Relaxed crystal structures

YbCu (Pnma), relaxed in r2SCAN+rVV10:
{"group": "Pnma", "cell": {"a": 7.293, "b": 4.169, "c": 5.543}, "sites": [["Yb", "4c", 0.1794, 0.25, 0.1274], ["Cu", "4c", 0.0328, 0.25, 0.6153]]}

CaCu (Pnma), relaxed in r2SCAN+rVV10:
{"group": "Pnma", "cell": {"a": 7.695, "b": 4.205, "c": 5.735}, "sites": [["Ca", "4c", 0.1795, 0.25, 0.1227], ["Cu", "4c", 0.0285, 0.25, 0.601]]}

HfSi (Pnma), relaxed in r2SCAN+rVV10:
{"group": "Pnma", "cell": {"a": 6.849, "b": 3.764, "c": 5.216}, "sites": [["Hf", "4c", 0.1754, 0.25, 0.1258], ["Si", "4c", 0.0431, 0.25, 0.6392]]}

CeSi (Pnma), relaxed in r2SCAN+rVV10:
{"group": "Pnma", "cell": {"a": 8.285, "b": 3.93, "c": 5.927}, "sites": [["Ce", "4c", 0.1801, 0.25, 0.1133], ["Si", "4c", 0.0333, 0.25, 0.6172]]}

LuNi (Pnma), relaxed in r2SCAN+rVV10:
{"group": "Pnma", "cell": {"a": 6.871, "b": 4.001, "c": 5.282}, "sites": [["Lu", "4c", 0.1793, 0.25, 0.1317], ["Ni", "4c", 0.0364, 0.25, 0.6262]]}

ZrSi (Pnma), relaxed in r2SCAN+rVV10:
{"group": "Pnma", "cell": {"a": 6.99, "b": 3.787, "c": 5.308}, "sites": [["Zr", "4c", 0.1755, 0.25, 0.1249], ["Si", "4c", 0.0428, 0.25, 0.6371]]}

CoB (Pnma), relaxed in r2SCAN+rVV10:
{"group": "Pnma", "cell": {"a": 5.1, "b": 3.041, "c": 3.876}, "sites": [["Co", "4c", 0.177, 0.25, 0.1276], ["B", "4c", 0.0324, 0.25, 0.6256]]}

TiB (Pnma), relaxed in r2SCAN+rVV10:
{"group": "Pnma", "cell": {"a": 6.092, "b": 3.044, "c": 4.549}, "sites": [["Ti", "4c", 0.1776, 0.25, 0.1224], ["B", "4c", 0.0302, 0.25, 0.6]]}
